Relaxed structures from a DFT study of these cases:
- dimethylbis(methylcyclopentadienyl)hafnium adsorbed on a full inhibitor layer of bis(dimethylamino)dimethylsilane (bound by SiMe2(NMe2)2 + H* → SiC4H12N* + C2H7N; 1.7 per nm²) on amorphous HfO2 with 6.7 OH per nm²
- the reaction O-H* + Hf(MeCp)2Me2 → O-Hf(MeCp)2Me* + CH4 (Hf(MeCp)2Me2 = dimethylbis(methylcyclopentadienyl)hafnium) at a full inhibitor layer of bis(dimethylamino)dimethylsilane (bound by SiMe2(NMe2)2 + H* → SiC4H12N* + C2H7N; 1.7 per nm²) on amorphous HfO2 with 6.7 OH per nm²
- the reaction O-H* + Hf(MeCp)2Me2 → O-Hf(MeCp)Me2* + MeCpH (Hf(MeCp)2Me2 = dimethylbis(methylcyclopentadienyl)hafnium) at a full inhibitor layer of bis(dimethylamino)dimethylsilane (bound by SiMe2(NMe2)2 + H* → SiC4H12N* + C2H7N; 1.7 per nm²) on amorphous HfO2 with 6.7 OH per nm²
- the reaction O-[C4H12NSi]* + Hf(MeCp)2Me2 → O-Hf(MeCp)2Me* + [C4H12NSi]Me (Hf(MeCp)2Me2 = dimethylbis(methylcyclopentadienyl)hafnium) at a full inhibitor layer of bis(dimethylamino)dimethylsilane (bound by SiMe2(NMe2)2 + H* → SiC4H12N* + C2H7N; 1.7 per nm²) on amorphous HfO2 with 6.7 OH per nm²
- dimethylbis(methylcyclopentadienyl)hafnium adsorbed on a full inhibitor layer of bis(dimethylamino)dimethylsilane (bound by SiMe2(NMe2)2 + H* → SiC4H12N* + C2H7N; 1.7 per nm²), less one molecule per cell, on amorphous HfO2 with 6.7 OH per nm²
- the reaction O-H* + Hf(MeCp)2Me2 → O-Hf(MeCp)2Me* + CH4 (Hf(MeCp)2Me2 = dimethylbis(methylcyclopentadienyl)hafnium) at a full inhibitor layer of bis(dimethylamino)dimethylsilane (bound by SiMe2(NMe2)2 + H* → SiC4H12N* + C2H7N; 1.7 per nm²), less one molecule per cell, on amorphous HfO2 with 6.7 OH per nm²
- the reaction O-H* + Hf(MeCp)2Me2 → O-Hf(MeCp)Me2* + MeCpH (Hf(MeCp)2Me2 = dimethylbis(methylcyclopentadienyl)hafnium) at a full inhibitor layer of bis(dimethylamino)dimethylsilane (bound by SiMe2(NMe2)2 + H* → SiC4H12N* + C2H7N; 1.7 per nm²), less one molecule per cell, on amorphous HfO2 with 6.7 OH per nm²
- the reaction O-[C4H12NSi]* + Hf(MeCp)2Me2 → O-Hf(MeCp)2Me* + [C4H12NSi]Me (Hf(MeCp)2Me2 = dimethylbis(methylcyclopentadienyl)hafnium) at a full inhibitor layer of bis(dimethylamino)dimethylsilane (bound by SiMe2(NMe2)2 + H* → SiC4H12N* + C2H7N; 1.7 per nm²), less one molecule per cell, on amorphous HfO2 with 6.7 OH per nm²

They can include metastable forms and reference structures, such as a clean host or a free molecule. Learned potentials proposed many of the starting structures, and made any amorphous part.

A slab (C22H56Hf29N2O63Si2), relaxed in r2SCAN+rVV10 with the first 49 atoms held:
174
Lattice="11.0452 0 0 -0.3012 10.8186 0 0 0 35" pbc="T T F"
H 3.936 6.808 6
O 4.147 7.473 6.655
H 0.503 1.544 7.021
H 2.618 3.776 7.005
O 1.034 0.885 7.479
O 1.971 3.436 7.627
H 6.892 8.544 7.691
O 1.544 9.102 7.869
O 9.528 8.735 8.066
Hf 3.057 7.979 8.209
H 4.377 10.627 8.22
O 2.018 6.307 8.3
O 4.565 9.685 8.311
O 6.901 8.257 8.61
Hf -0.088 9.996 8.559
O 10.165 4.413 8.75
Hf 2.333 1.742 8.914
O 4.261 1.958 8.916
Hf 1.026 4.792 8.981
H 6.879 6.044 8.958
O 9.872 0.572 9.287
O 6.962 5.309 9.578
O 7.571 2.533 9.751
Hf 8.725 8.243 9.782
O 1.72 0.124 9.932
Hf 5.617 9.168 10.042
O 1.548 3.061 10.13
Hf 8.717 4.309 10.109
O 3.958 7.954 10.117
Hf 5.618 2.347 10.356
O 9.403 6.454 10.389
O 10.53 9.066 10.431
O 5.564 0.263 10.567
Hf 8.797 1.012 10.78
O 7.66 9.826 10.836
O 0.983 5.385 10.872
O 5.046 4.194 10.951
O 6.887 7.56 10.973
O 9.74 2.813 11.216
Hf 6.206 5.764 11.69
O 1.466 8.172 11.661
Hf 0.733 10.249 11.7
Hf -0.152 6.857 11.828
Hf 0.517 3.438 11.92
O 7.726 4.499 11.956
O 4.279 2.079 12.061
O 6.846 1.814 12.203
Hf 3.387 7.977 12.179
O 5.192 9.052 12.168
O 9.964 0.173 12.267
O 4.18 6.119 12.347
O 0.993 1.488 12.353
O 2.788 10.184 12.547
Hf 5.154 0.299 12.631
O 10.295 5.039 12.602
Hf 7.387 8.707 12.735
Hf 4.038 3.967 12.817
O 9.41 8.1 12.789
O 2.073 3.964 13.154
O 6.748 6.9 13.462
O 6.697 10.467 13.482
Hf 7.493 3.145 13.594
O 5.806 4.291 13.61
O 0.456 9.91 13.733
O 0.383 6.879 13.92
Hf 10.795 1.067 14.001
O -0.057 3.158 14.232
O 3.015 8.119 14.238
O 8.867 1.74 14.277
O 4.45 0.093 14.526
Hf 10.238 5.16 14.588
Hf 10.161 8.602 14.745
O 8.292 4.717 14.807
O 7.95 8.778 14.827
Hf 2.257 10.084 14.762
H 5.79 4.916 14.914
O 3.871 2.795 14.969
Hf 7.907 0.145 15.136
O 1.568 1.222 15.096
O 6.557 1.884 15.056
Hf 1.883 3.33 15.129
O 3.234 5.221 15.064
Hf 7.433 6.73 15.361
Hf 1.942 6.801 15.365
O 9.628 10.525 15.402
O 9.47 6.852 15.633
O 0.766 5.05 15.829
O 5.874 5.378 15.832
O 1.002 8.627 15.867
Hf 4.889 1.403 16.001
O 6.231 10.773 16.706
O 3.119 10.718 16.761
Hf 4.207 4.841 16.868
O 6.658 7.712 16.939
H 6.119 9.843 16.979
O 2.456 3.587 17.211
O 2.997 6.611 17.167
O 5.055 2.943 17.416
H 8.077 2.88 17.352
H 7.787 4.602 17.356
H 6.092 7.215 17.544
H 1.74 4.094 17.62
H 0.091 10.311 17.619
H 3.01 7.415 17.755
H 0.895 1.142 17.968
C 8.059 3.766 17.998
H 5.794 3.096 18.084
C 0.986 0.103 18.3
Si 2.492 10.487 18.265
H 9.071 3.934 18.391
O 5.145 5.499 18.54
H 0.7 8.285 18.844
N 2.737 8.819 18.812
H 8.095 6.632 19.026
N 7.069 3.605 19.06
H 4.823 9.027 19.059
H 3.487 1.841 19.189
H 0.565 0.023 19.307
H 7.311 1.526 19.257
H 4.796 0.677 19.392
C 3.711 0.801 19.437
C 1.594 8.164 19.456
Si 6.252 5.059 19.648
H 1.79 7.093 19.556
H 4.156 7.503 19.641
C 3.968 8.579 19.572
H 0.256 2.708 19.694
C 7.355 2.432 19.876
C 7.462 6.455 19.899
H 6.922 7.387 20.093
H 8.358 2.473 20.318
C 0.464 3.587 20.286
H 2.686 3.622 20.357
H 3.403 0.617 20.47
H 1.395 8.559 20.463
C 1.745 4.074 20.627
H 3.923 8.991 20.591
H 6.625 2.327 20.678
H 9.476 4.381 20.764
H 8.11 6.266 20.757
C 10.548 4.464 20.859
H 10.079 1.066 21.186
H 4.789 3.743 21.179
C 5.441 4.616 21.262
C 1.572 5.233 21.415
C 0.187 5.497 21.545
H 10.408 7.464 21.459
H 4.824 5.454 21.596
H 1.152 10.638 21.628
H 2.361 5.821 21.862
H 6.167 4.411 22.053
C 10.233 1.334 22.221
C 10.615 6.687 22.201
H 3.163 1.945 22.308
H 8.588 2.791 22.627
H 9.671 6.44 22.689
C 0.889 10.574 22.686
Hf 0.637 3.295 22.756
H 0.473 9.578 22.86
C 9.447 2.241 22.98
H 0.235 7.108 22.954
C 0.197 0.804 23.059
C 2.744 2.599 23.079
H 3.386 3.487 23.117
H 1.805 10.661 23.27
H 2.847 2.078 24.036
C 0.038 1.403 24.333
C 9.973 2.274 24.289
H 1.404 5.486 24.363
C 0.644 4.708 24.496
H 10.742 5.218 24.699
H 9.61 2.88 25.104
H 0.678 1.236 25.186
H 0.901 4.152 25.405

A slab (C22H56Hf29N2O63Si2), relaxed in r2SCAN+rVV10 with the first 49 atoms held:
174
Lattice="11.0452 0 0 -0.3012 10.8186 0 0 0 35" pbc="T T F"
H 3.936 6.808 6
O 4.147 7.473 6.655
H 0.503 1.544 7.021
H 2.618 3.776 7.005
O 1.034 0.885 7.479
O 1.971 3.436 7.627
H 6.892 8.544 7.691
O 1.544 9.102 7.869
O 9.528 8.735 8.066
Hf 3.057 7.979 8.209
H 4.377 10.627 8.22
O 2.018 6.307 8.3
O 4.565 9.685 8.311
O 6.901 8.257 8.61
Hf -0.088 9.996 8.559
O 10.165 4.413 8.75
Hf 2.333 1.742 8.914
O 4.261 1.958 8.916
Hf 1.026 4.792 8.981
H 6.879 6.044 8.958
O 9.872 0.572 9.287
O 6.962 5.309 9.578
O 7.571 2.533 9.751
Hf 8.725 8.243 9.782
O 1.72 0.124 9.932
Hf 5.617 9.168 10.042
O 1.548 3.061 10.13
Hf 8.717 4.309 10.109
O 3.958 7.954 10.117
Hf 5.618 2.347 10.356
O 9.403 6.454 10.389
O 10.53 9.066 10.431
O 5.564 0.263 10.567
Hf 8.797 1.012 10.78
O 7.66 9.826 10.836
O 0.983 5.385 10.872
O 5.046 4.194 10.951
O 6.887 7.56 10.973
O 9.74 2.813 11.216
Hf 6.206 5.764 11.69
O 1.466 8.172 11.661
Hf 0.733 10.249 11.7
Hf -0.152 6.857 11.828
Hf 0.517 3.438 11.92
O 7.726 4.499 11.956
O 4.279 2.079 12.061
O 6.846 1.814 12.203
Hf 3.387 7.977 12.179
O 5.192 9.052 12.168
O 9.967 0.174 12.264
O 4.179 6.119 12.346
O 0.995 1.489 12.353
O 2.788 10.186 12.55
Hf 5.155 0.299 12.631
O 10.293 5.039 12.6
Hf 7.385 8.702 12.739
Hf 4.038 3.966 12.816
O 9.409 8.101 12.79
O 2.073 3.972 13.154
O 6.748 6.897 13.466
O 6.699 10.467 13.482
Hf 7.491 3.147 13.592
O 5.804 4.293 13.611
O 0.456 9.911 13.732
O 0.383 6.878 13.918
Hf 10.795 1.068 13.998
O -0.056 3.158 14.228
O 3.015 8.12 14.239
O 8.867 1.742 14.274
O 4.455 0.092 14.527
Hf 10.24 5.16 14.586
Hf 10.159 8.603 14.744
O 8.292 4.718 14.805
O 7.944 8.773 14.835
Hf 2.257 10.088 14.76
H 5.777 4.923 14.923
O 3.867 2.792 14.953
Hf 7.906 0.148 15.136
O 1.567 1.223 15.092
O 6.559 1.888 15.058
Hf 1.882 3.332 15.127
O 3.231 5.226 15.074
Hf 7.44 6.72 15.369
Hf 1.936 6.806 15.366
O 9.625 10.525 15.395
O 9.477 6.85 15.63
O 0.765 5.047 15.829
O 5.864 5.385 15.838
O 1.001 8.63 15.861
Hf 4.885 1.413 15.996
O 6.23 10.782 16.707
O 3.121 10.739 16.761
Hf 4.195 4.863 16.881
O 6.717 7.67 16.99
H 6.12 9.858 16.996
H 7.955 3.361 17.11
O 2.465 3.582 17.21
O 2.977 6.625 17.179
O 5.068 2.963 17.407
H 1.747 4.074 17.633
H 7.929 5.042 17.634
H 6.136 7.182 17.59
H 0.096 10.229 17.575
H 2.977 7.43 17.767
H 0.823 1.085 17.895
H 5.829 3.136 18.033
C 8.082 4.018 17.979
C 0.95 0.059 18.254
H 9.118 3.943 18.331
Si 2.468 10.513 18.254
O 5.11 5.507 18.572
N 2.771 8.857 18.809
H 4.867 9.096 18.889
H 7.48 1.626 18.971
N 7.124 3.7 19.035
H 0.753 8.297 19.022
H 3.409 1.895 19.139
H 0.215 10.806 19.254
H 4.716 0.749 19.436
C 3.629 0.866 19.433
H 7.881 6.787 19.425
C 4.059 8.656 19.48
H 0.046 2.786 19.555
H 4.266 7.585 19.568
C 1.688 8.241 19.58
C 7.442 2.446 19.701
Si 6.156 5.005 19.713
H 1.914 7.184 19.752
H 8.417 2.477 20.209
C 0.293 3.648 20.158
C 7.209 6.458 20.222
H 6.677 2.198 20.436
H 2.497 3.476 20.382
H 3.274 0.713 20.458
H 9.352 4.592 20.545
H 6.573 7.311 20.475
H 4.086 9.101 20.485
C 1.584 4.009 20.593
H 1.542 8.718 20.562
C 10.42 4.581 20.704
H 4.712 3.387 20.924
H 7.813 6.228 21.103
C 5.27 4.29 21.186
H 0.896 0.978 21.25
H 10.185 1.018 21.278
H 10.409 7.539 21.253
C 1.463 5.17 21.396
C 0.103 5.548 21.446
H 4.552 5.016 21.575
C 0.032 1.204 21.886
H 2.273 5.692 21.884
H 5.949 4.033 22.003
C 10.603 6.805 22.041
H 7.78 1.971 22.566
H 3.034 2.603 22.639
Hf 0.304 3.299 22.642
H 9.659 6.647 22.565
H 0.023 0.478 22.705
H 0.267 7.254 22.738
H 8.508 4.565 23.156
H 8.684 0.669 23.344
C 2.371 2.941 23.443
C 8.244 1.653 23.501
C 9.243 4.036 23.746
H 2.847 3.82 23.891
C 9.259 2.639 23.973
H 7.447 1.548 24.243
H 2.356 2.161 24.212
C 10.331 4.619 24.453
H 10.576 5.669 24.496
C 10.373 2.365 24.803
H 10.684 1.381 25.123
C -0.025 3.579 25.113
H 0.863 3.689 25.714

A slab (C22H56Hf29N2O63Si2), relaxed in r2SCAN+rVV10 with the first 49 atoms held:
174
Lattice="11.0452 0 0 -0.3012 10.8186 0 0 0 35" pbc="T T F"
H 3.936 6.808 6
O 4.147 7.473 6.655
H 0.503 1.544 7.021
H 2.618 3.776 7.005
O 1.034 0.885 7.479
O 1.971 3.436 7.627
H 6.892 8.544 7.691
O 1.544 9.102 7.869
O 9.528 8.735 8.066
Hf 3.057 7.979 8.209
H 4.377 10.627 8.22
O 2.018 6.307 8.3
O 4.565 9.685 8.311
O 6.901 8.257 8.61
Hf -0.088 9.996 8.559
O 10.165 4.413 8.75
Hf 2.333 1.742 8.914
O 4.261 1.958 8.916
Hf 1.026 4.792 8.981
H 6.879 6.044 8.958
O 9.872 0.572 9.287
O 6.962 5.309 9.578
O 7.571 2.533 9.751
Hf 8.725 8.243 9.782
O 1.72 0.124 9.932
Hf 5.617 9.168 10.042
O 1.548 3.061 10.13
Hf 8.717 4.309 10.109
O 3.958 7.954 10.117
Hf 5.618 2.347 10.356
O 9.403 6.454 10.389
O 10.53 9.066 10.431
O 5.564 0.263 10.567
Hf 8.797 1.012 10.78
O 7.66 9.826 10.836
O 0.983 5.385 10.872
O 5.046 4.194 10.951
O 6.887 7.56 10.973
O 9.74 2.813 11.216
Hf 6.206 5.764 11.69
O 1.466 8.172 11.661
Hf 0.733 10.249 11.7
Hf -0.152 6.857 11.828
Hf 0.517 3.438 11.92
O 7.726 4.499 11.956
O 4.279 2.079 12.061
O 6.846 1.814 12.203
Hf 3.387 7.977 12.179
O 5.192 9.052 12.168
O 9.958 0.168 12.269
O 0.986 1.483 12.349
O 4.176 6.114 12.338
O 2.792 10.18 12.544
Hf 5.149 0.298 12.632
O 10.298 5.037 12.601
Hf 7.388 8.708 12.734
Hf 4.033 3.983 12.8
O 9.41 8.096 12.787
O 2.079 3.92 13.157
O 6.746 6.897 13.46
O 6.689 10.463 13.488
Hf 7.491 3.134 13.6
O 5.797 4.272 13.607
O 0.457 9.908 13.733
O 0.383 6.876 13.918
Hf 10.796 1.065 13.999
O -0.062 3.155 14.238
O 3.021 8.119 14.237
O 8.866 1.732 14.271
O 4.43 0.134 14.524
Hf 10.236 5.157 14.587
Hf 10.164 8.597 14.746
O 8.29 4.71 14.803
O 7.954 8.776 14.824
Hf 2.257 10.085 14.766
H 5.803 4.9 14.897
O 3.227 5.21 15.028
Hf 7.911 0.137 15.138
O 1.576 1.22 15.09
O 6.564 1.875 15.079
O 3.886 2.829 15.11
Hf 1.878 3.328 15.146
Hf 7.426 6.726 15.358
Hf 1.949 6.795 15.361
O 9.633 10.522 15.405
O 9.464 6.848 15.633
O 0.763 5.052 15.826
O 5.886 5.354 15.819
O 1.001 8.62 15.864
Hf 4.911 1.37 16.047
O 6.24 10.732 16.707
Hf 4.215 4.762 16.827
O 3.125 10.662 16.765
O 6.609 7.721 16.905
H 6.133 9.795 16.965
O 3.009 6.553 17.147
O 2.417 3.598 17.232
H 7.726 4.398 17.292
H 8.116 2.709 17.522
O 5.055 2.889 17.477
H 6.032 7.216 17.494
H 0.115 10.545 17.547
H 1.726 4.143 17.631
H 3.033 7.324 17.764
H 1.058 1.291 18.04
C 8.037 3.671 18.043
H 5.775 3.056 18.166
C 1.036 0.227 18.293
Si 2.495 10.44 18.274
H 9.033 3.944 18.417
H 0.546 8.32 18.413
O 5.143 5.473 18.491
N 2.563 8.76 18.823
H 8.161 6.555 18.898
N 7.04 3.584 19.109
C 1.291 8.124 19.182
H 0.566 0.108 19.273
H 4.91 0.48 19.312
H 3.644 1.706 19.279
H 1.424 7.04 19.259
C 3.836 0.643 19.447
H 7.298 1.528 19.452
H 4.566 8.843 19.486
H 0.276 2.812 19.649
Si 6.255 5.091 19.611
C 7.51 6.463 19.77
H 3.74 7.319 19.811
C 3.611 8.407 19.784
H 7.005 7.426 19.889
C 7.322 2.474 20.009
H 0.91 8.477 20.152
C 0.474 3.67 20.276
H 2.696 3.779 20.277
H 3.603 0.412 20.489
H 8.317 2.552 20.466
C 1.75 4.184 20.602
H 8.142 6.31 20.648
H 6.578 2.416 20.803
H 9.478 4.374 20.85
H 3.38 8.748 20.805
C 10.55 4.486 20.918
H 10.152 1.075 21.112
H 4.786 3.909 21.234
C 5.456 4.77 21.259
C 1.563 5.299 21.449
H 1.226 10.621 21.388
H 4.861 5.64 21.548
C 0.174 5.507 21.633
H 10.349 7.455 21.668
H 2.347 5.892 21.899
H 3.273 2.031 22.107
H 6.188 4.596 22.052
C 10.348 1.293 22.152
C 10.576 6.639 22.361
C 1.049 10.547 22.461
H 8.696 2.697 22.702
Hf 0.73 3.26 22.722
H 0.684 9.536 22.665
H 9.637 6.338 22.828
C 0.355 0.741 22.92
C 2.859 2.602 22.945
C 9.579 2.147 22.988
H 3.472 3.504 23.045
H 2.005 10.663 22.972
H 0.183 7.031 23.142
H 3.005 2.003 23.85
C 0.239 1.273 24.228
C 10.159 2.122 24.276
H 1.496 5.395 24.402
C 0.763 4.591 24.525
H 10.854 5.063 24.781
H 0.918 1.075 25.044
H 9.821 2.679 25.134
H 1.065 4 25.397

A slab (C22H56Hf29N2O63Si2), relaxed in r2SCAN+rVV10 with the first 49 atoms held:
174
Lattice="11.0452 0 0 -0.3012 10.8186 0 0 0 35" pbc="T T F"
H 3.936 6.808 6
O 4.147 7.473 6.655
H 0.503 1.544 7.021
H 2.618 3.776 7.005
O 1.034 0.885 7.479
O 1.971 3.436 7.627
H 6.892 8.544 7.691
O 1.544 9.102 7.869
O 9.528 8.735 8.066
Hf 3.057 7.979 8.209
H 4.377 10.627 8.22
O 2.018 6.307 8.3
O 4.565 9.685 8.311
O 6.901 8.257 8.61
Hf -0.088 9.996 8.559
O 10.165 4.413 8.75
Hf 2.333 1.742 8.914
O 4.261 1.958 8.916
Hf 1.026 4.792 8.981
H 6.879 6.044 8.958
O 9.872 0.572 9.287
O 6.962 5.309 9.578
O 7.571 2.533 9.751
Hf 8.725 8.243 9.782
O 1.72 0.124 9.932
Hf 5.617 9.168 10.042
O 1.548 3.061 10.13
Hf 8.717 4.309 10.109
O 3.958 7.954 10.117
Hf 5.618 2.347 10.356
O 9.403 6.454 10.389
O 10.53 9.066 10.431
O 5.564 0.263 10.567
Hf 8.797 1.012 10.78
O 7.66 9.826 10.836
O 0.983 5.385 10.872
O 5.046 4.194 10.951
O 6.887 7.56 10.973
O 9.74 2.813 11.216
Hf 6.206 5.764 11.69
O 1.466 8.172 11.661
Hf 0.733 10.249 11.7
Hf -0.152 6.857 11.828
Hf 0.517 3.438 11.92
O 7.726 4.499 11.956
O 4.279 2.079 12.061
O 6.846 1.814 12.203
Hf 3.387 7.977 12.179
O 5.192 9.052 12.168
O 9.998 0.181 12.235
O 1.024 1.496 12.355
O 4.178 6.136 12.354
Hf 5.19 0.316 12.639
O 10.262 5.037 12.59
O 2.784 10.181 12.578
Hf 4.034 3.948 12.817
O 9.402 8.125 12.831
Hf 7.365 8.646 12.785
O 2.052 4.054 13.142
O 6.811 6.859 13.508
O 6.723 10.444 13.508
Hf 7.445 3.191 13.586
O 5.787 4.371 13.632
O 0.453 9.906 13.726
O 0.403 6.839 13.887
Hf 10.77 1.067 13.965
O 8.839 1.77 14.242
O -0.058 3.14 14.176
O 3.031 8.097 14.262
O 4.478 0.091 14.529
O 3.826 2.737 14.627
Hf 10.238 5.125 14.572
Hf 10.163 8.624 14.748
Hf 2.265 10.09 14.729
O 8.284 4.713 14.927
O 6.491 1.923 14.968
H 5.624 5.243 14.99
O 7.873 8.73 14.986
O 1.536 1.207 15.091
Hf 1.877 3.301 15.07
Hf 7.865 0.22 15.151
O 3.209 5.142 15.179
Hf 1.909 6.77 15.321
O 9.582 10.531 15.32
Hf 7.543 6.726 15.544
O 9.575 6.84 15.595
O 0.766 4.956 15.809
O 0.988 8.61 15.842
Hf 4.761 1.559 15.917
O 5.728 5.688 15.896
H 8.755 2.759 16.643
O 3.414 0.004 16.695
O 6.453 0.19 16.705
H 4.589 8.524 16.775
H 6.382 3.408 16.949
O 2.915 3.158 17.031
Hf 4.146 4.943 16.978
O 5.453 3.221 17.131
H 5.947 10.161 17.113
H 9.613 1.267 17.161
O 2.75 6.565 17.197
C 9.138 2.192 17.493
O 7.424 7.093 17.539
H 9.583 5.179 17.592
H 9.488 9.443 17.551
H -0.039 7.457 17.669
H 2.759 7.397 17.761
C 4.651 8.43 17.863
H 9.888 2.796 18.001
H 2.65 2.956 17.953
H 4.937 7.408 18.102
H 0.513 9.915 18.103
H 8.331 1.954 18.185
H 5.482 9.034 18.234
H 8.001 10.079 18.25
Si 2.868 10.432 18.256
H 1.046 0.806 18.437
C 9.871 5.72 18.479
C 10.621 6.91 18.515
N 3.358 8.761 18.467
C 8.924 9.531 18.483
C 1.089 10.621 18.703
H 1.592 4.878 18.813
H 5.353 0.619 18.909
H 0.604 3.43 19.029
O 4.249 5.135 18.986
H 9.511 10.17 19.143
Hf 8.305 7.526 19.237
C 4.324 0.661 19.276
H 4.012 1.705 19.261
C 1.317 4.099 19.525
H 7.942 3.899 19.618
C 9.512 5.366 19.806
C 3.198 8.283 19.844
H 0.862 10.455 19.758
H 3.313 7.201 19.862
C 10.743 7.299 19.875
H 5.917 9.63 19.889
N 2.484 3.339 19.978
H 5.814 2.831 20.193
H 9.467 3.264 20.227
H 5.47 6.947 20.151
H 0.169 8.198 20.237
H 2.189 8.513 20.182
H 4.335 0.343 20.322
C 8.799 4.132 20.252
Si 3.865 4.37 20.364
H 0.793 4.576 20.36
C 6.495 8.918 20.45
H 8.289 0.448 20.506
C 6.246 7.535 20.613
H 3.907 8.719 20.554
H 1.28 1.754 20.653
C 10.097 6.33 20.66
C 2.061 2.419 21.031
C 5.308 3.373 20.992
C 7.626 9.275 21.219
H 8.445 4.229 21.279
H 2.892 1.803 21.372
H 6.026 4.072 21.429
C 8.15 10.66 21.399
C 7.242 7.031 21.481
H 2.393 6.012 21.559
H 9.219 10.663 21.621
H 10.02 6.32 21.735
H 5.036 2.661 21.775
C 3.342 5.508 21.758
H 7.321 6.013 21.826
H 1.644 2.952 21.9
C 8.077 8.11 21.859
H 4.09 6.27 21.986
H 7.94 0.337 22.23
H 8.928 8.061 22.521
H 3.21 4.906 22.662

A slab (C21H52Hf29N2O63Si2), relaxed in r2SCAN+rVV10 with the first 49 atoms held:
169
Lattice="11.0452 0 0 -0.3012 10.8186 0 0 0 35" pbc="T T F"
H 3.936 6.808 6
O 4.147 7.473 6.655
H 0.503 1.544 7.021
H 2.618 3.776 7.005
O 1.034 0.885 7.479
O 1.971 3.436 7.627
H 6.892 8.544 7.691
O 1.544 9.102 7.869
O 9.528 8.735 8.066
Hf 3.057 7.979 8.209
H 4.377 10.627 8.22
O 2.018 6.307 8.3
O 4.565 9.685 8.311
O 6.901 8.257 8.61
Hf -0.088 9.996 8.559
O 10.165 4.413 8.75
Hf 2.333 1.742 8.914
O 4.261 1.958 8.916
Hf 1.026 4.792 8.981
H 6.879 6.044 8.958
O 9.872 0.572 9.287
O 6.962 5.309 9.578
O 7.571 2.533 9.751
Hf 8.725 8.243 9.782
O 1.72 0.124 9.932
Hf 5.617 9.168 10.042
O 1.548 3.061 10.13
Hf 8.717 4.309 10.109
O 3.958 7.954 10.117
Hf 5.618 2.347 10.356
O 9.403 6.454 10.389
O 10.53 9.066 10.431
O 5.564 0.263 10.567
Hf 8.797 1.012 10.78
O 7.66 9.826 10.836
O 0.983 5.385 10.872
O 5.046 4.194 10.951
O 6.887 7.56 10.973
O 9.74 2.813 11.216
Hf 6.206 5.764 11.69
O 1.466 8.172 11.661
Hf 0.733 10.249 11.7
Hf -0.152 6.857 11.828
Hf 0.517 3.438 11.92
O 7.726 4.499 11.956
O 4.279 2.079 12.061
O 6.846 1.814 12.203
Hf 3.387 7.977 12.179
O 5.192 9.052 12.168
O 9.979 0.187 12.252
O 1.014 1.491 12.354
O 4.178 6.137 12.357
Hf 5.194 0.319 12.644
O 10.258 5.036 12.584
O 2.779 10.182 12.58
Hf 4.034 3.948 12.814
O 9.402 8.127 12.833
Hf 7.368 8.647 12.78
O 2.052 4.055 13.135
O 6.808 6.86 13.503
O 6.73 10.446 13.498
Hf 7.441 3.186 13.594
O 5.788 4.369 13.632
O 0.446 9.906 13.728
O 0.403 6.834 13.883
Hf 10.764 1.066 13.976
O -0.057 3.141 14.164
O 8.838 1.782 14.306
O 3.028 8.094 14.259
O 4.479 0.078 14.534
O 3.821 2.728 14.612
Hf 10.236 5.124 14.564
Hf 2.263 10.087 14.727
Hf 10.161 8.629 14.755
O 6.468 1.904 14.942
O 8.28 4.72 14.923
H 5.61 5.252 14.973
O 7.866 8.731 14.987
O 1.536 1.205 15.085
Hf 1.878 3.299 15.061
Hf 7.857 0.205 15.155
O 3.205 5.13 15.171
Hf 1.907 6.767 15.317
O 9.578 10.532 15.343
Hf 7.536 6.721 15.534
O 9.572 6.844 15.583
O 0.766 4.952 15.801
O 0.988 8.605 15.842
Hf 4.747 1.562 15.915
O 5.714 5.7 15.878
O 3.409 0.005 16.696
O 6.478 0.22 16.731
H 4.625 8.59 16.802
H 6.395 3.42 16.882
O 2.942 3.128 17.012
Hf 4.148 4.939 16.966
O 5.474 3.232 17.098
O 2.764 6.567 17.184
H 6.008 10.217 17.203
H 9.725 5.354 17.369
O 7.408 7.052 17.532
H 9.458 9.395 17.592
H 2.775 7.412 17.737
H 2.674 2.923 17.935
H 0.106 7.547 17.945
C 4.65 8.453 17.887
H 0.491 9.961 18.012
H 4.939 7.424 18.092
H 5.457 9.055 18.312
H 8.002 10.04 18.348
Si 2.845 10.425 18.251
C 9.914 5.743 18.351
H 1.039 0.819 18.47
N 3.332 8.75 18.453
C 8.916 9.461 18.539
H 1.564 4.801 18.715
C 10.662 6.895 18.655
C 1.062 10.613 18.674
H 5.338 0.574 18.938
H 0.586 3.343 18.911
O 4.22 5.096 18.977
H 7.644 4.016 19.112
H 9.132 3.082 19.238
Hf 8.282 7.435 19.244
H 9.531 10.058 19.213
C 4.304 0.629 19.291
H 4.01 1.678 19.273
C 1.276 4.025 19.425
C 9.408 5.186 19.548
C 8.591 3.938 19.655
H 0.807 10.375 19.708
H 3.272 7.173 19.828
C 3.136 8.253 19.819
N 2.439 3.286 19.924
H 5.966 9.602 19.996
H 5.399 6.929 20.099
C 10.642 7.05 20.067
H 2.11 8.458 20.123
H 5.764 2.806 20.23
H 0.721 4.502 20.237
H 4.296 0.311 20.336
Si 3.799 4.332 20.345
C 6.507 8.832 20.518
H 1.217 1.715 20.606
C 9.902 5.98 20.609
C 6.197 7.455 20.595
H 0.05 7.853 20.63
H 3.814 8.695 20.557
H 8.368 0.297 20.737
H 8.355 3.704 20.694
C 1.996 2.381 20.984
C 5.229 3.339 21.015
H 2.82 1.767 21.345
C 7.654 9.089 21.307
C 7.169 6.853 21.426
H 5.928 4.038 21.483
H 2.286 5.969 21.492
C 8.252 10.43 21.565
C 3.233 5.474 21.718
H 7.208 5.809 21.696
H 9.71 5.799 21.654
H 9.332 10.367 21.717
H 4.934 2.621 21.783
H 1.57 2.929 21.839
C 8.05 7.867 21.872
H 3.973 6.241 21.954
H 8.119 0.055 22.466
H 8.905 7.733 22.517
H 3.086 4.879 22.625
